Relaxed structures from a DFT study of F on O's site in a stack of monoclinic HfO2(010) between TiN(001) electrodes

They can include metastable forms and reference structures, such as a clean host or a free molecule. Learned potentials proposed many of the starting structures, and made any amorphous part.

A periodic cell (FHf56N60O111Ti60), relaxed in r2SCAN:
288
Lattice="10.59 0 0 3.6134 10.0883 0 0.1023 0.1834 29.9502" pbc="T T T"
Ti 3.244 1.381 0.039
N 10.016 4.474 0.007
Ti 7.978 4.892 0.041
N 5.91 5.298 0.031
Ti 3.843 5.799 0.012
N 12.369 6.151 0.032
Ti 10.347 6.575 0.005
Ti 6.232 7.403 0.037
Ti 8.6 9.093 0.016
N 6.528 9.472 0.024
N 9.364 0.24 0.074
Ti 7.323 0.662 0.069
N 5.26 1.085 0.074
Ti 9.653 2.355 0.084
Ti 5.658 3.17 0.067
Ti 12.022 4.111 0.075
N 10.66 8.661 0.08
Ti 4.426 9.832 0.081
Ti 12.646 8.244 0.177
N 3.21 1.504 2.099
Ti 1.154 1.923 2.106
N 9.689 2.366 2.128
Ti 7.637 2.788 2.136
N 5.582 3.196 2.124
Ti 3.527 3.625 2.076
N 1.468 4.031 2.121
Ti 10.01 4.475 2.122
N 7.95 4.884 2.114
Ti 5.895 5.304 2.116
N 3.839 5.715 2.11
Ti 12.366 6.122 2.148
N 10.315 6.563 2.134
Ti 8.26 6.982 2.13
N 6.213 7.388 2.115
Ti 4.166 7.799 2.106
N 12.68 8.24 2.147
N 8.566 9.076 2.135
Ti 6.525 9.483 2.131
N 4.455 9.909 2.13
Ti 9.372 0.275 2.16
N 7.321 0.676 2.154
Ti 5.259 1.081 2.164
Ti 10.604 8.659 2.18
N 5.257 1.096 4.247
Ti 3.198 1.519 4.221
N 1.148 1.933 4.21
Ti 9.68 2.362 4.23
N 7.625 2.783 4.242
Ti 5.568 3.21 4.228
N 3.516 3.614 4.224
Ti 1.461 4.043 4.224
N 9.993 4.464 4.248
N 5.884 5.295 4.246
Ti 3.833 5.709 4.248
N 4.142 7.812 4.231
N 6.504 9.496 4.247
Ti 4.445 9.911 4.23
N 9.366 0.257 4.26
Ti 7.319 0.68 4.274
Ti 7.941 4.884 4.25
N 12.364 6.139 4.263
Ti 10.304 6.561 4.288
N 8.251 6.981 4.253
Ti 6.193 7.389 4.254
Ti 12.673 8.241 4.264
N 10.614 8.667 4.282
Ti 8.562 9.069 4.267
Ti 5.247 1.105 6.33
N 3.19 1.515 6.331
Ti 1.146 1.948 6.296
N 9.671 2.362 6.324
Ti 7.603 2.786 6.343
N 1.457 4.038 6.338
N 4.441 9.92 6.329
Ti 9.366 0.256 6.377
N 7.306 0.686 6.386
N 5.556 3.199 6.375
Ti 3.503 3.604 6.353
Ti 9.993 4.468 6.389
N 7.923 4.883 6.362
Ti 5.865 5.292 6.379
N 3.822 5.71 6.354
Ti 12.362 6.145 6.399
N 10.299 6.567 6.367
Ti 8.242 6.981 6.38
N 6.185 7.389 6.361
Ti 4.132 7.803 6.351
N 12.668 8.247 6.354
Ti 10.598 8.669 6.404
N 8.548 9.085 6.359
Ti 6.494 9.494 6.38
Ti 7.274 0.805 8.445
Ti 3.169 1.543 8.395
N 1.135 1.948 8.37
Ti 9.689 2.338 8.367
Ti 1.483 3.963 8.388
Ti 7.861 4.837 8.409
Ti 3.881 5.693 8.411
Ti 10.239 6.563 8.397
Ti 6.15 7.358 8.432
N 4.128 7.811 8.431
Ti 12.743 8.299 8.396
Ti 8.516 9.15 8.391
Ti 4.428 9.949 8.378
N 5.234 1.1 8.452
N 7.596 2.795 8.459
Ti 5.526 3.144 8.492
N 3.479 3.601 8.506
N 9.979 4.463 8.541
N 6.472 9.491 8.546
N 9.365 0.285 8.575
N 5.872 5.269 8.637
N 12.371 6.168 8.559
N 8.242 6.982 8.566
N 10.582 8.684 8.612
O 9.763 2.376 10.447
O 3.031 1.439 10.504
O 8.448 8.99 10.527
O 4.401 9.88 10.52
O 7.481 0.614 10.61
O 5.253 3.262 10.59
O 12.054 4.209 10.583
O 7.948 5.058 10.6
O 3.861 5.599 10.613
O 10.327 6.486 10.575
O 6.235 7.341 10.623
O 12.547 8.337 10.594
Hf 9.942 4.3 10.694
Hf 12.589 6.283 10.668
Hf 10.517 8.865 10.732
Hf 6.334 9.56 10.699
Hf 9.54 0.46 10.893
Hf 5.863 5.035 11.157
Hf 8.199 7.031 11.174
Hf 3.286 3.195 11.308
O 9.614 7.852 12.539
O 9.825 1.305 12.804
O 6.907 3.839 12.777
O 9.7 4.295 12.785
O 4.371 4.463 12.764
O 12.362 6.254 12.835
O 7.035 6.388 12.839
O 6.647 9.208 12.755
F 11.727 9.303 12.803
O 4.099 1.795 12.92
O 1.955 3.405 12.985
O 3.803 8.657 13.188
Hf 5.416 7.763 13.738
Hf 10.807 2.849 13.839
Hf 5.479 2.954 13.845
Hf 10.988 7.34 13.878
Hf 8.097 4.95 14.1
Hf 2.86 5.004 14.162
Hf 3.933 0.2 14.268
Hf 13.14 9.974 14.295
O 5.753 1.128 14.727
O 4.599 6.182 14.793
O 9.843 6.1 14.856
O 11.007 1.148 14.987
O 11.465 8.752 15.246
O 9.467 3.653 15.313
O 6.831 3.774 15.325
O 6.078 8.835 15.286
O 4.181 3.733 15.351
O 1.503 3.824 15.372
O 8.667 8.917 15.386
O 12.47 6.326 15.495
O 7.282 6.239 15.582
O 8.32 1.097 15.651
O 2.992 1.195 15.723
O 3.457 8.852 15.72
Hf 10.172 10.137 16.298
Hf 10.841 5.117 16.421
Hf 5.603 5.196 16.378
Hf 4.871 10.158 16.523
Hf 8.215 2.79 16.803
Hf 7.467 7.924 16.797
Hf 2.917 2.902 16.878
Hf 12.711 7.906 16.917
O 6.467 1.786 17.418
O 5.651 6.9 17.465
O 10.921 6.858 17.484
O 1.222 1.836 17.555
O 9.615 4.231 17.849
O 4.342 4.271 17.862
O 6.977 4.254 17.926
O 6.253 9.297 17.928
O 8.883 9.295 17.883
O 11.51 9.289 17.934
O 1.676 4.31 17.956
O 3.595 9.341 18.075
O 3.847 1.836 18.34
O 9.108 1.809 18.345
O 3.027 6.821 18.312
O 8.306 6.836 18.286
Hf 5.597 2.873 18.968
Hf 10.846 2.886 19.02
Hf 4.773 7.899 19.03
Hf 10.032 7.916 18.997
Hf 8.259 5.098 19.424
Hf 7.484 10.175 19.428
Hf 2.992 5.111 19.464
Hf 12.748 10.171 19.466
O 5.604 1.144 20.088
O 10.839 1.17 20.121
O 4.72 6.162 20.099
O 10.004 6.169 20.087
O 6.021 8.807 20.439
O 1.566 3.739 20.459
O 6.862 3.722 20.456
O 9.491 3.727 20.537
O 11.308 8.79 20.469
O 4.225 3.73 20.557
O 3.377 8.777 20.6
O 8.674 8.784 20.555
O 2.941 1.128 20.916
O 7.333 6.186 20.865
O 12.674 6.196 20.923
O 8.215 1.131 20.982
Hf 1.167 0.137 21.596
Hf 5.649 5.113 21.599
Hf 10.926 5.135 21.573
Hf 10.089 10.197 21.619
Hf 2.933 2.832 22.045
Hf 7.352 7.897 21.99
Hf 12.671 7.93 22.035
Hf 8.258 2.842 22.106
O 1.194 1.854 22.69
O 10.956 6.828 22.732
O 5.612 6.866 22.693
O 6.486 1.787 22.819
O 9.634 4.333 23.013
O 6.969 4.234 23.096
O 1.773 4.251 23.089
O 4.344 4.267 23.102
O 6.162 9.315 23.064
O 8.765 9.332 23.091
O 11.444 9.295 23.116
O 3.486 9.398 23.072
O 8.284 6.842 23.418
O 9.292 1.825 23.547
O 3.759 1.818 23.61
O 2.982 6.948 23.577
Hf 10.899 3.044 24.212
Hf 9.966 7.891 24.169
Hf 4.737 8.089 24.166
Hf 5.481 2.885 24.275
Hf 3.014 5.198 24.55
Hf 8.175 5.146 24.601
Hf 7.363 10.058 24.631
Hf 12.643 10.106 24.665
O 5.217 1.235 25.532
O 11.864 4.789 25.457
O 4.727 6.535 25.522
O 0.874 1.823 25.646
O 9.371 3.778 25.619
O 6.791 3.908 25.606
O 9.622 6.343 25.581
O 8.572 8.701 25.59
O 11.165 8.873 25.567
O 5.873 9.064 25.609
O 4.133 3.94 25.719
O 3.307 8.843 25.692
O 7.989 1.338 25.78
Hf 10.009 10.132 26.634
Hf 6.01 5.428 26.914
Hf 10.507 4.864 27.044
Hf 7.889 2.859 27.23
Hf 8.47 7.268 27.239
Hf 4.534 8.119 27.243
Hf 1.128 1.822 27.639
O 8.1 5.064 27.73
O 3.149 1.816 27.805
Hf 3.689 3.742 27.784
O 4.09 5.923 27.847
O 6.407 7.356 27.753
O 9.846 2.808 27.891
O 5.805 3.517 27.894
O 1.61 4.038 27.887
O 10.351 6.651 27.936
O 4.462 9.984 27.941
O 8.876 9.158 27.983
O 7.299 1.084 28.067
N 4.233 7.994 29.761
N 1.24 2.066 29.898
N 7.761 2.98 29.907
N 3.642 3.793 29.897
N 8.372 7.16 29.883

A periodic cell (Hf56N60O112Ti60), relaxed in r2SCAN:
288
Lattice="10.59 0 0 3.6134 10.0883 0 0.1023 0.1834 29.9502" pbc="T T T"
Ti 3.231 1.394 0.039
N 10.004 4.478 0.021
Ti 7.968 4.897 0.034
N 5.9 5.306 0.046
Ti 3.833 5.809 0.005
N 12.36 6.158 0.035
Ti 10.332 6.58 0.001
Ti 6.224 7.41 0.038
Ti 8.588 9.098 0.005
N 6.516 9.482 0.034
N 9.354 0.248 0.073
Ti 7.311 0.668 0.061
N 5.246 1.094 0.078
Ti 9.641 2.366 0.083
Ti 5.645 3.182 0.064
Ti 12.012 4.114 0.075
N 10.648 8.669 0.073
Ti 4.415 9.836 0.081
Ti 12.633 8.253 0.177
N 7.304 0.69 2.148
N 3.196 1.516 2.111
Ti 1.144 1.935 2.11
N 9.675 2.376 2.129
Ti 7.619 2.8 2.145
N 5.566 3.207 2.132
Ti 3.516 3.636 2.083
N 1.455 4.039 2.127
Ti 9.995 4.484 2.134
N 7.934 4.894 2.117
Ti 5.88 5.313 2.122
N 3.826 5.724 2.114
Ti 12.353 6.124 2.149
N 10.3 6.572 2.129
Ti 8.242 6.99 2.12
N 6.199 7.399 2.119
Ti 4.158 7.807 2.117
N 12.667 8.247 2.137
N 8.549 9.089 2.136
Ti 6.516 9.495 2.146
N 4.442 9.919 2.133
Ti 9.359 0.289 2.159
Ti 5.241 1.096 2.156
Ti 10.581 8.67 2.187
N 9.35 0.27 4.245
N 1.129 1.947 4.221
Ti 9.663 2.372 4.231
N 7.607 2.795 4.247
N 3.496 3.629 4.239
Ti 12.037 4.055 4.235
N 5.867 5.312 4.25
N 4.125 7.826 4.237
Ti 12.663 8.249 4.242
Ti 4.432 9.925 4.236
Ti 7.29 0.701 4.265
N 5.238 1.11 4.27
Ti 3.186 1.532 4.251
Ti 5.546 3.22 4.255
N 9.976 4.475 4.254
Ti 7.92 4.899 4.261
Ti 3.817 5.723 4.26
N 12.347 6.15 4.26
Ti 10.286 6.568 4.27
N 8.234 6.995 4.26
Ti 6.179 7.406 4.259
N 10.599 8.677 4.254
Ti 8.539 9.091 4.272
N 6.486 9.511 4.262
Ti 9.343 0.275 6.343
Ti 1.121 1.958 6.316
N 9.646 2.374 6.34
Ti 7.588 2.809 6.346
N 12.021 4.054 6.35
N 12.651 8.26 6.34
Ti 10.582 8.676 6.329
N 4.417 9.936 6.345
N 7.284 0.7 6.362
Ti 5.223 1.11 6.399
N 3.168 1.533 6.361
N 5.534 3.219 6.373
Ti 3.471 3.625 6.382
Ti 9.967 4.467 6.383
N 7.908 4.901 6.37
Ti 5.853 5.317 6.387
N 3.802 5.728 6.372
Ti 12.336 6.16 6.386
N 10.282 6.577 6.361
Ti 8.232 7.011 6.423
N 6.167 7.415 6.372
Ti 4.122 7.826 6.352
N 8.529 9.104 6.366
Ti 6.465 9.521 6.389
Ti 7.331 0.692 8.414
Ti 3.09 1.568 8.411
N 1.098 1.961 8.405
Ti 9.641 2.312 8.416
N 7.575 2.815 8.421
Ti 5.525 3.257 8.441
Ti 12.013 3.997 8.402
Ti 7.855 4.877 8.416
Ti 3.835 5.713 8.435
Ti 10.309 6.638 8.402
Ti 6.114 7.387 8.448
N 4.109 7.831 8.418
Ti 12.65 8.334 8.408
N 10.582 8.693 8.43
Ti 8.573 9.121 8.403
Ti 4.345 9.974 8.413
N 9.321 0.28 8.537
N 5.228 1.129 8.59
N 3.437 3.614 8.569
N 9.939 4.46 8.55
N 5.848 5.313 8.623
N 12.353 6.182 8.557
N 8.252 7.034 8.587
N 6.435 9.525 8.591
O 9.627 2.283 10.464
O 12.666 8.336 10.47
O 4.27 10.023 10.521
O 7.336 0.728 10.561
O 3.173 1.455 10.591
O 5.299 3.222 10.604
O 11.952 4.23 10.553
O 7.911 5.124 10.643
O 10.348 6.425 10.568
O 6.288 7.396 10.586
Hf 5.428 1.122 10.748
O 3.766 5.534 10.662
Hf 12.453 6.422 10.726
O 8.384 9.231 10.653
Hf 9.844 4.194 10.761
Hf 8.414 7.191 10.791
Hf 6.126 9.524 10.805
Hf 9.254 0.237 11.113
Hf 3.142 3.423 11.194
Hf 5.869 5.165 11.314
O 4.784 1.423 12.726
O 6.942 3.922 12.763
O 9.726 4.24 12.794
O 4.33 4.299 12.751
O 9.025 7.065 12.794
O 11.632 9.179 12.827
O 6.489 9.31 12.821
O 9.65 1.285 12.857
O 1.986 3.254 12.915
O 12.276 6.228 12.867
O 6.427 6.368 12.921
O 3.71 8.685 13.011
Hf 10.843 7.459 13.684
Hf 10.77 2.764 13.866
Hf 5.587 2.972 13.899
Hf 8.144 5.361 13.889
Hf 5.201 7.82 13.864
Hf 2.84 4.959 14.197
Hf 4 0.124 14.315
Hf 12.989 9.862 14.258
O 4.522 6.128 14.842
O 10.977 1.047 14.947
O 9.927 6.101 14.934
O 5.657 1.227 15
O 9.568 3.593 15.35
O 1.539 3.745 15.329
O 4.2 3.69 15.327
O 6.871 3.807 15.318
O 11.439 8.631 15.318
O 6.142 8.831 15.343
O 8.731 8.865 15.333
O 7.301 6.28 15.545
O 2.974 1.187 15.642
O 12.572 6.192 15.612
O 3.531 8.689 15.584
O 8.309 1.05 15.65
Hf 10.213 10.115 16.34
Hf 10.879 5.085 16.39
Hf 5.632 5.167 16.359
Hf 4.862 10.126 16.461
Hf 8.249 2.815 16.759
Hf 7.488 7.908 16.811
Hf 2.95 2.857 16.86
Hf 12.74 7.84 16.887
O 6.564 1.749 17.507
O 1.262 1.787 17.533
O 10.982 6.796 17.544
O 5.701 6.87 17.465
O 4.383 4.237 17.845
O 7.012 4.246 17.919
O 9.647 4.223 17.87
O 11.533 9.246 17.95
O 6.261 9.278 17.94
O 8.897 9.264 17.872
O 1.729 4.239 17.959
O 3.589 9.297 17.99
O 3.897 1.792 18.305
O 9.168 1.788 18.301
O 3.071 6.791 18.319
O 8.337 6.81 18.289
Hf 5.638 2.844 18.948
Hf 10.882 2.858 18.983
Hf 4.79 7.88 19.001
Hf 10.067 7.877 18.986
Hf 3.021 5.082 19.445
Hf 8.293 5.069 19.412
Hf 7.497 10.151 19.42
Hf 12.766 10.162 19.425
O 5.603 1.131 20.108
O 10.866 1.14 20.094
O 4.753 6.143 20.088
O 10.015 6.154 20.112
O 6.032 8.78 20.443
O 1.586 3.715 20.463
O 6.89 3.696 20.455
O 9.52 3.697 20.539
O 11.321 8.767 20.478
O 4.244 3.711 20.555
O 3.39 8.761 20.563
O 8.686 8.766 20.552
O 2.946 1.111 20.901
O 7.354 6.159 20.866
O 12.695 6.169 20.916
O 8.229 1.111 20.959
Hf 5.666 5.093 21.577
Hf 10.946 5.108 21.56
Hf 4.791 10.204 21.568
Hf 10.102 10.174 21.599
Hf 2.946 2.815 22.022
Hf 7.367 7.874 21.969
Hf 12.682 7.911 22.002
Hf 8.273 2.823 22.081
O 1.206 1.828 22.684
O 5.628 6.841 22.69
O 10.981 6.8 22.738
O 6.509 1.76 22.821
O 9.647 4.315 23.016
O 3.494 9.375 23.046
O 1.789 4.222 23.093
O 4.361 4.247 23.098
O 6.985 4.208 23.09
O 6.175 9.295 23.057
O 8.781 9.314 23.089
O 11.456 9.27 23.112
O 8.3 6.827 23.415
O 9.308 1.803 23.541
O 3.778 1.798 23.598
O 3.001 6.931 23.563
Hf 4.748 8.07 24.13
Hf 5.5 2.863 24.249
Hf 10.911 3.017 24.19
Hf 9.983 7.874 24.152
Hf 3.023 5.183 24.527
Hf 8.187 5.126 24.578
Hf 7.377 10.041 24.609
Hf 12.641 10.088 24.64
O 5.221 1.223 25.529
O 11.879 4.797 25.457
O 4.74 6.537 25.518
O 9.376 3.763 25.618
O 6.795 3.901 25.601
O 9.625 6.328 25.58
O 8.582 8.688 25.589
O 11.17 8.86 25.565
O 5.877 9.05 25.603
O 0.902 1.832 25.654
O 4.143 3.945 25.727
O 3.313 8.839 25.672
O 7.993 1.323 25.775
Hf 10.013 10.121 26.625
Hf 6.006 5.423 26.896
Hf 10.515 4.868 27.017
Hf 7.891 2.856 27.207
Hf 8.466 7.261 27.222
Hf 4.557 8.136 27.19
Hf 1.123 1.826 27.637
O 8.089 5.059 27.735
O 3.144 1.826 27.83
Hf 3.685 3.754 27.771
O 6.409 7.35 27.754
O 9.842 2.806 27.896
O 5.799 3.524 27.903
O 1.604 4.04 27.895
O 4.089 5.932 27.852
O 10.343 6.644 27.939
O 4.46 9.983 27.942
O 8.867 9.157 27.983
O 7.286 1.093 28.065
N 4.223 8.003 29.788
N 1.228 2.074 29.91
N 7.749 2.985 29.922
N 3.633 3.803 29.901
N 8.36 7.164 29.887

A periodic cell (FHf56N60O111Ti60), relaxed in HSE06:
288
Lattice="10.59 0 0 3.6134 10.0883 0 0.1023 0.1834 29.9502" pbc="T T T"
Ti 3.858 5.848 0.042
Ti 10.341 6.602 0.023
Ti 8.612 9.103 0.043
N 9.369 0.263 0.093
Ti 7.321 0.687 0.09
N 5.254 1.114 0.105
Ti 3.252 1.39 0.071
Ti 9.635 2.372 0.127
Ti 5.67 3.198 0.099
Ti 12.019 4.154 0.117
N 10.018 4.5 0.051
Ti 7.995 4.918 0.077
N 5.912 5.323 0.094
N 12.373 6.178 0.065
Ti 6.24 7.433 0.085
N 10.663 8.682 0.102
N 6.533 9.503 0.063
Ti 4.428 9.826 0.116
Ti 12.645 8.273 0.224
N 3.215 1.536 2.122
Ti 1.167 1.963 2.133
N 9.693 2.399 2.144
N 5.583 3.23 2.148
Ti 3.534 3.668 2.091
N 1.473 4.058 2.145
N 7.951 4.914 2.135
Ti 5.9 5.335 2.144
N 3.845 5.742 2.134
N 10.321 6.591 2.14
Ti 8.256 7.012 2.134
N 6.222 7.415 2.145
Ti 4.188 7.819 2.126
N 8.566 9.112 2.147
N 4.46 9.942 2.147
Ti 9.375 0.318 2.166
N 7.322 0.708 2.16
Ti 5.251 1.113 2.173
Ti 7.633 2.82 2.171
Ti 10.018 4.508 2.154
Ti 12.366 6.134 2.169
N 12.685 8.268 2.159
Ti 10.592 8.687 2.217
Ti 6.544 9.511 2.172
N 1.154 1.971 4.222
Ti 9.686 2.382 4.222
N 3.518 3.655 4.239
Ti 1.473 4.08 4.222
N 5.889 5.335 4.247
N 4.149 7.85 4.249
Ti 12.691 8.29 4.233
Ti 4.45 9.947 4.236
N 9.373 0.295 4.252
Ti 7.318 0.732 4.272
N 5.262 1.134 4.27
Ti 3.208 1.563 4.26
N 7.63 2.819 4.252
Ti 5.564 3.251 4.266
N 9.996 4.5 4.255
Ti 7.937 4.917 4.271
Ti 3.845 5.744 4.278
N 12.369 6.179 4.263
Ti 10.304 6.594 4.288
N 8.258 7.018 4.264
Ti 6.2 7.42 4.266
N 10.623 8.703 4.257
Ti 8.566 9.112 4.261
N 6.509 9.533 4.262
N 7.314 0.728 6.347
N 3.193 1.561 6.345
Ti 1.153 1.985 6.288
N 9.673 2.406 6.321
Ti 7.616 2.836 6.319
N 12.05 4.085 6.333
N 10.307 6.609 6.341
Ti 4.15 7.858 6.34
N 12.681 8.29 6.329
Ti 10.608 8.699 6.303
N 8.558 9.127 6.343
N 4.447 9.965 6.327
Ti 9.374 0.294 6.374
Ti 5.246 1.111 6.397
N 5.559 3.242 6.358
Ti 3.483 3.652 6.384
Ti 10.009 4.504 6.367
N 7.935 4.93 6.359
Ti 5.878 5.353 6.388
N 3.825 5.761 6.358
Ti 12.357 6.207 6.378
Ti 8.269 7.058 6.434
N 6.194 7.443 6.358
Ti 6.492 9.549 6.369
Ti 7.359 0.732 8.377
Ti 3.12 1.614 8.37
N 1.133 2 8.375
Ti 9.68 2.365 8.366
N 7.606 2.848 8.394
Ti 5.546 3.301 8.397
Ti 1.455 4.02 8.369
Ti 7.872 4.892 8.377
Ti 3.872 5.733 8.394
Ti 10.341 6.672 8.357
Ti 6.143 7.393 8.413
N 4.142 7.864 8.397
Ti 12.686 8.386 8.383
N 10.609 8.729 8.407
Ti 8.604 9.152 8.376
Ti 4.39 10.002 8.374
N 9.965 4.504 8.528
N 12.387 6.222 8.534
N 9.359 0.333 8.555
N 5.259 1.166 8.559
N 3.457 3.642 8.573
N 5.879 5.337 8.634
N 8.286 7.055 8.569
N 6.48 9.546 8.556
O 9.712 2.373 10.42
O 11.98 4.284 10.519
O 10.389 6.455 10.534
O 12.67 8.414 10.487
O 4.358 10.043 10.496
O 7.358 0.763 10.567
O 3.208 1.476 10.56
O 5.306 3.25 10.578
O 7.943 5.16 10.644
O 3.792 5.575 10.645
O 6.342 7.417 10.559
Hf 5.452 1.153 10.699
Hf 9.888 4.28 10.741
Hf 12.489 6.485 10.679
Hf 8.472 7.219 10.73
O 8.421 9.259 10.652
Hf 6.204 9.53 10.76
Hf 9.359 0.377 10.851
Hf 3.146 3.444 11.128
Hf 5.869 5.188 11.225
O 4.799 1.394 12.711
O 6.896 3.936 12.726
O 4.293 4.271 12.729
O 9.605 1.19 12.788
O 9.696 4.186 12.805
O 12.251 6.154 12.813
O 9.056 6.966 12.802
O 6.427 9.294 12.817
O 1.953 3.225 12.876
O 6.34 6.368 12.891
F 11.415 9.023 12.884
O 3.582 8.565 13.071
Hf 10.75 2.714 13.817
Hf 8.032 5.374 13.81
Hf 5.565 2.95 13.868
Hf 10.848 7.184 13.888
Hf 5.158 7.779 13.871
Hf 2.818 4.909 14.14
Hf 13.001 9.837 14.241
Hf 3.961 0.102 14.295
O 10.946 0.972 14.889
O 4.422 6.114 14.871
O 5.612 1.209 14.998
O 9.752 5.969 15.016
O 1.562 3.732 15.311
O 4.2 3.663 15.309
O 6.881 3.795 15.287
O 11.395 8.633 15.284
O 6.085 8.815 15.341
O 8.672 8.851 15.339
O 9.657 3.434 15.419
O 12.337 6.253 15.408
O 7.173 6.3 15.475
O 8.267 1.012 15.627
O 2.931 1.162 15.625
O 3.47 8.695 15.618
Hf 10.165 10.098 16.328
Hf 10.851 4.977 16.416
Hf 5.612 5.133 16.35
Hf 4.828 10.102 16.471
Hf 2.938 2.817 16.845
Hf 8.228 2.765 16.75
Hf 7.439 7.877 16.803
Hf 12.678 7.813 16.88
O 6.543 1.712 17.507
O 1.235 1.766 17.521
O 10.964 6.738 17.536
O 5.684 6.825 17.481
O 4.355 4.193 17.838
O 1.703 4.203 17.937
O 6.983 4.205 17.904
O 9.611 4.181 17.891
O 6.226 9.244 17.933
O 8.867 9.224 17.872
O 11.505 9.194 17.937
O 3.559 9.261 18.006
O 9.148 1.744 18.297
O 3.878 1.754 18.296
O 3.056 6.737 18.257
O 8.319 6.768 18.261
Hf 5.609 2.813 18.95
Hf 10.848 2.814 18.999
Hf 4.756 7.847 19.003
Hf 10.032 7.835 18.98
Hf 8.26 5.04 19.412
Hf 2.994 5.055 19.443
Hf 7.473 10.122 19.424
Hf 12.738 10.126 19.433
O 5.569 1.105 20.114
O 10.831 1.107 20.104
O 4.7 6.121 20.1
O 9.97 6.126 20.118
O 6.005 8.758 20.439
O 1.557 3.698 20.457
O 6.858 3.681 20.452
O 9.491 3.673 20.541
O 8.66 8.742 20.55
O 11.292 8.75 20.469
O 4.214 3.691 20.554
O 3.361 8.733 20.564
O 2.916 1.088 20.898
O 7.313 6.139 20.855
O 12.653 6.151 20.895
O 8.204 1.088 20.964
Hf 5.644 5.071 21.585
Hf 10.921 5.086 21.567
Hf 4.774 10.178 21.58
Hf 10.084 10.156 21.606
Hf 2.925 2.786 22.035
Hf 7.346 7.844 21.975
Hf 12.659 7.881 22.011
Hf 8.257 2.795 22.103
O 1.197 1.801 22.698
O 5.619 6.817 22.698
O 10.97 6.777 22.744
O 6.503 1.74 22.833
O 9.635 4.281 23.019
O 3.477 9.344 23.048
O 1.774 4.196 23.102
O 4.346 4.219 23.105
O 6.97 4.187 23.103
O 11.44 9.242 23.114
O 6.162 9.267 23.06
O 8.766 9.288 23.092
O 8.297 6.806 23.416
O 3.777 1.778 23.601
O 9.3 1.782 23.561
O 2.995 6.905 23.561
Hf 4.732 8.051 24.144
Hf 10.9 3.002 24.218
Hf 9.969 7.858 24.167
Hf 5.488 2.852 24.273
Hf 3.016 5.164 24.542
Hf 8.177 5.12 24.601
Hf 7.378 10.022 24.611
Hf 12.624 10.068 24.655
O 5.215 1.205 25.536
O 11.878 4.797 25.472
O 4.719 6.538 25.54
O 9.378 3.764 25.634
O 6.798 3.881 25.623
O 9.617 6.323 25.596
O 8.585 8.686 25.603
O 11.157 8.856 25.57
O 5.875 9.038 25.604
O 0.924 1.869 25.697
O 4.148 3.947 25.747
O 3.317 8.844 25.68
O 8.006 1.301 25.815
Hf 10.014 10.121 26.65
Hf 6.012 5.425 26.907
Hf 10.517 4.866 27.041
Hf 7.897 2.859 27.243
Hf 8.469 7.259 27.248
Hf 4.578 8.153 27.207
Hf 1.133 1.845 27.692
Hf 3.688 3.78 27.823
O 8.094 5.062 27.756
O 6.415 7.352 27.771
O 3.152 1.852 27.886
O 9.849 2.827 27.927
O 5.805 3.549 27.938
O 1.609 4.06 27.926
O 4.113 5.946 27.886
O 10.345 6.643 27.963
O 8.882 9.151 28.007
O 4.484 9.991 27.969
O 7.274 1.105 28.094
N 4.235 8.022 29.814
N 1.241 2.089 29.942
N 7.762 3.001 29.945
N 3.644 3.824 29.935
N 8.377 7.173 29.912
